Relaxed point defects in NiMnO3 (R-3)

Each is one defect in a periodic cell, named by the atoms that it adds and removes. Nearby atoms may have rearranged, and its site needn't be the most stable one. Unless it was free, the lattice is the bulk crystal's, which may come from another functional.

One Ni vacancy (Mn26Ni25O78, net moment 26 μB), relaxed in r2SCAN+U:
129
Lattice="-2.4541 9.9182 4.5394 9.8164 -2.8338 4.5394 7.3623 7.0844 -4.5394" pbc="T T T"
Mn 7.356 7.089 -2.343
O 6.652 5.702 -1.284
O 8.909 7.161 -1.279
O 6.512 8.364 -1.264
O 4.114 4.125 -1.199
O 8.989 4.106 -1.208
O 11.551 5.751 -1.202
O 3.972 7.165 -1.209
O 9.13 9.984 -1.211
O 6.417 11.385 -1.208
Ni 2.452 1.419 -0.318
Ni 5.026 5.721 -0.305
Ni 9.718 5.741 -0.306
Ni 14.722 5.667 -0.318
Ni 7.35 9.811 -0.308
Ni 4.911 14.169 -0.32
Ni 4.911 2.847 0.304
Ni 9.821 2.842 0.311
Ni 2.462 7.077 0.308
Ni 12.257 7.079 0.304
Ni 4.919 11.325 0.302
Ni 9.807 11.332 0.31
O 3.281 0.169 1.187
O 0.946 1.334 1.215
O 5.862 1.338 1.208
O 10.78 1.342 1.215
O 3.133 2.765 1.198
O 8.042 2.754 1.21
O 12.954 2.756 1.211
O 0.819 4.409 1.21
O 5.737 4.423 1.199
O 10.641 4.414 1.213
O 15.552 4.408 1.208
O 8.354 5.538 1.218
O 3.41 5.582 1.214
O 13.214 5.581 1.197
O 0.682 6.999 1.213
O 5.525 6.994 1.221
O 10.48 7.006 1.2
O 15.39 7.011 1.185
O 3.274 8.662 1.21
O 8.21 8.714 1.22
O 13.086 8.659 1.207
O 5.869 9.821 1.201
O 10.77 9.837 1.21
O 3.137 11.257 1.209
O 8.037 11.26 1.214
O 5.738 12.904 1.198
O 10.627 12.914 1.215
O 3.414 14.074 1.186
O 8.316 14.088 1.211
O 5.588 15.511 1.211
Mn 4.901 0.004 2.132
Mn 9.819 0.004 2.133
Mn 2.454 4.253 2.136
Mn 7.375 4.263 2.119
Mn 12.274 4.253 2.135
Mn 0.002 8.498 2.132
Mn 4.912 8.484 2.119
Mn 9.798 8.503 2.12
Mn 14.723 8.498 2.13
Mn 7.365 12.748 2.137
Mn 2.461 12.756 2.133
Mn 12.266 12.752 2.132
Mn 2.457 1.425 2.387
Mn 7.359 1.42 2.408
Mn 12.282 1.426 2.415
Mn -0.001 5.656 2.412
Mn 4.905 5.674 2.41
Mn 9.812 5.66 2.408
Mn 14.725 5.673 2.385
Mn 2.458 9.92 2.408
Mn 7.37 9.911 2.404
Mn 12.268 9.913 2.407
Mn 4.915 14.16 2.385
Mn 9.805 14.174 2.414
O 9.138 -1.336 3.326
O 6.397 0.081 3.328
O 11.318 0.087 3.332
O 4.086 1.264 3.321
O 8.996 1.258 3.33
O 6.68 2.916 3.326
O 11.596 2.915 3.335
O 3.946 4.327 3.336
O 8.861 4.329 3.341
O 1.633 5.504 3.335
O 6.545 5.508 3.328
O 11.459 5.506 3.334
O -0.676 7.159 3.33
O 4.226 7.163 3.342
O 9.137 7.163 3.33
O 14.043 7.163 3.322
O 1.499 8.584 3.33
O 6.406 8.578 3.328
O 11.314 8.579 3.328
O -0.819 9.757 3.326
O 4.094 9.758 3.327
O 8.999 9.758 3.342
O 13.909 9.754 3.328
O 1.779 11.422 3.329
O 6.684 11.42 3.335
O 11.591 11.413 3.33
O 3.959 12.83 3.322
O 8.858 12.834 3.335
O 13.767 12.834 3.326
O 11.445 14.009 3.331
Ni 4.908 2.833 4.23
Ni 9.819 2.831 4.237
Ni 2.449 7.084 4.238
Ni 7.363 7.084 4.224
Ni 12.271 7.086 4.227
Ni 4.909 11.333 4.228
Ni 9.819 11.337 4.238
Ni 9.815 -0.004 4.848
Ni 7.36 4.249 4.845
Ni -0.005 8.504 4.847
Ni 4.906 8.503 4.846
Ni 9.82 8.502 4.845
Ni 12.277 12.754 4.846
O 5.584 4.171 5.748
O 8.183 5.827 5.746
O 5.862 7.003 5.746
O 10.775 7.003 5.749
O 8.042 8.425 5.747
O 5.728 10.08 5.749
O 8.319 2.75 5.752
O 3.127 8.425 5.756
O 10.641 10.082 5.757
Mn 7.362 7.085 6.941
